Relaxed structures: NaSbO3/K0.5Na0.5TaO3 on SrTiO3(001)

Each layer is strained to the substrate's lattice, and an alloy is one ordered cell. In a superlattice, the layers' middles were held while the interfaces relaxed.

A superlattice of the two layers (K5Na19O72Sb13Ta11), relaxed in r2SCAN:
120
Lattice="5.524 0 0 0 5.524 0 0 -0.0001 46.7509" pbc="T T T"
Ta 5.52 0.006 0.03
Sb 2.788 2.776 0.033
O 4.05 1.269 0.195
O 4.335 3.969 0.264
O 0.138 0.01 2.013
Na 0.013 2.736 2.043
O 2.541 2.767 2.001
K 2.764 5.512 2.017
O 4.26 1.506 3.914
O 4.032 4.237 3.937
Ta 2.744 2.756 3.992
Ta 0.002 5.518 3.995
O 1.484 1.263 4.064
O 1.229 3.999 4.082
O 5.483 0.018 5.99
Na 5.504 2.746 5.99
O 2.81 2.758 5.979
K 2.762 5.513 5.985
Ta 0 0 7.979
O 4.016 1.254 7.978
O 1.226 1.536 7.979
Ta 2.762 2.762 7.979
O 4.298 3.988 7.978
O 1.508 4.27 7.979
O 0 0 9.973
K 2.762 0 9.973
Na 0 2.762 9.973
O 2.762 2.762 9.973
Ta 0 0 11.968
O 1.508 1.254 11.968
O 4.298 1.536 11.968
Ta 2.762 2.762 11.968
O 1.226 3.988 11.968
O 4.016 4.27 11.968
O 0 0 13.962
K 2.762 0 13.962
Na 0 2.762 13.962
O 2.762 2.762 13.962
O 1.22 1.534 15.924
O 1.499 4.268 15.917
Ta 0.007 0.003 15.96
O 4.022 1.269 15.996
Ta 2.751 2.765 15.96
O 4.275 4.003 15.998
K 2.768 0.016 17.949
Na 0.016 2.827 17.943
O 2.622 2.76 17.958
O 0.095 5.478 17.955
O 4.355 1.568 19.752
O 4.01 4.284 19.85
Ta 5.521 0.037 19.945
Ta 2.776 2.786 19.945
O 1.574 1.192 20.107
O 1.235 3.969 20.077
Na 2.789 0.092 21.89
O 3.098 2.706 21.901
Na 5.507 2.86 21.868
O 5.2 5.521 21.899
O 1.142 1.63 23.523
O 1.62 4.385 23.503
Sb 0.013 0.01 23.83
Sb 2.756 2.767 23.83
O 3.914 1.166 24.134
O 4.378 3.93 24.111
O 0.478 0.12 25.746
Na 5.488 2.59 25.728
O 2.293 2.896 25.746
Na 2.805 5.349 25.735
O 3.929 1.181 27.311
O 4.363 3.943 27.312
Sb 0.001 0.007 27.659
Sb 2.766 2.769 27.659
O 1.168 1.594 27.997
O 1.599 4.356 28.002
Na 2.718 0.19 29.571
O 3.252 2.648 29.571
Na 0.047 2.951 29.569
O 5.037 5.411 29.571
O 1.167 1.585 31.138
O 1.595 4.347 31.138
Sb 0 0 31.483
Sb 2.762 2.762 31.483
O 3.929 1.177 31.828
O 4.357 3.939 31.828
O 0.491 0.118 33.392
Na 5.479 2.575 33.392
O 2.271 2.88 33.392
Na 2.807 5.337 33.392
O 3.929 1.177 34.955
O 4.357 3.939 34.955
Sb 0 0 35.3
Sb 2.762 2.762 35.3
O 1.167 1.585 35.645
O 1.595 4.347 35.645
Na 2.717 0.187 37.209
O 3.253 2.644 37.209
Na 0.045 2.949 37.209
O 5.033 5.406 37.209
O 1.168 1.585 38.769
O 1.595 4.347 38.772
Sb 0.001 0 39.116
Sb 2.763 2.762 39.118
O 3.93 1.177 39.464
O 4.358 3.939 39.463
O 0.49 0.123 41.023
Na 5.48 2.575 41.031
O 2.274 2.877 41.025
Na 2.808 5.338 41.033
O 3.922 1.167 42.617
O 4.363 3.931 42.601
Sb 2.76 2.761 42.936
Sb 0.006 5.518 42.929
O 1.163 1.594 43.279
O 1.608 4.358 43.269
O 3.201 2.687 44.849
O 5.156 5.44 44.846
Na 2.752 0.15 44.857
Na 0.032 2.891 44.896
O 1.278 1.509 46.591
O 1.554 4.29 46.562
